Relaxed point defects in Dy2FeN3 (Immm)

Each is one defect in a periodic cell, named by the atoms that it adds and removes. Nearby atoms may have rearranged, and its site needn't be the most stable one. Unless it was free, the lattice is the bulk crystal's, which may come from another functional.

One interstitial O atom (Dy24Fe12N36O), relaxed in PBEsol with the lattice free:
73
Lattice="6.7617 -7.1793 0 8.4544 1.7968 -6.0662 8.4544 1.7968 6.0662" pbc="T T T"
Dy 13.549 -3.598 -4.269
Dy 10.165 -0.029 -4.266
N 11.847 -1.817 -4.099
N 8.465 1.768 -4.128
N 6.762 -3.592 -1.956
N 10.032 -3.6 -1.998
N 13.66 -3.602 -1.998
N 16.93 -3.61 -1.956
N 20.299 -3.589 -1.989
N 3.402 -0.003 -1.962
N 6.746 0.009 -1.966
N 10.184 -0.032 -1.966
N 13.528 -0.02 -1.962
N 16.919 0.006 -1.96
Dy 8.439 -5.411 -1.834
Dy 11.844 -5.343 -1.764
Dy 11.848 -1.859 -1.764
Dy 5.067 -1.806 -1.822
Dy 8.435 -1.793 -1.836
Dy 15.253 -1.791 -1.834
Dy 18.598 -1.807 -1.819
Dy 8.495 1.77 -1.836
Dy 11.863 1.783 -1.822
Dy 15.22 1.803 -1.822
N 6.762 -5.398 -0.011
N 9.989 -5.418 -0.011
N 13.705 -5.414 -0.011
Fe 6.774 -3.595 -0.011
Fe 9.978 -3.601 -0.011
O 11.846 -3.601 -0.011
Fe 13.714 -3.601 -0.011
Fe 16.918 -3.607 -0.011
Fe 20.299 -3.585 -0.011
N 3.394 -1.817 -0.011
N 6.745 -1.8 -0.011
N 9.987 -1.788 -0.011
N 13.703 -1.784 -0.011
N 16.93 -1.804 -0.011
N 20.3 -1.804 -0.011
Fe 3.365 -0.02 -0.011
Fe 6.781 -0.01 -0.011
Fe 10.15 -0.013 -0.011
Fe 13.566 -0.003 -0.011
Fe 16.927 0 -0.011
N 10.185 1.777 -0.011
N 13.536 1.794 -0.011
N 16.919 1.785 -0.011
Dy 11.844 -5.343 1.742
Dy 11.848 -1.859 1.742
Dy 8.439 -5.411 1.812
Dy 5.067 -1.806 1.8
Dy 8.435 -1.793 1.814
Dy 15.253 -1.791 1.812
Dy 18.598 -1.807 1.797
Dy 8.495 1.77 1.814
Dy 11.863 1.783 1.8
Dy 15.22 1.803 1.8
N 6.762 -3.592 1.934
N 16.93 -3.61 1.934
N 3.402 -0.003 1.94
N 6.746 0.009 1.944
N 10.184 -0.032 1.944
N 13.528 -0.02 1.94
N 16.919 0.006 1.938
N 10.032 -3.6 1.976
N 13.66 -3.602 1.976
N 20.299 -3.589 1.967
N 11.847 -1.817 4.077
N 8.465 1.768 4.106
Dy 13.549 -3.598 4.247
Dy 10.165 -0.029 4.244
Fe 11.847 -1.821 6.055
Fe 8.458 1.774 6.055
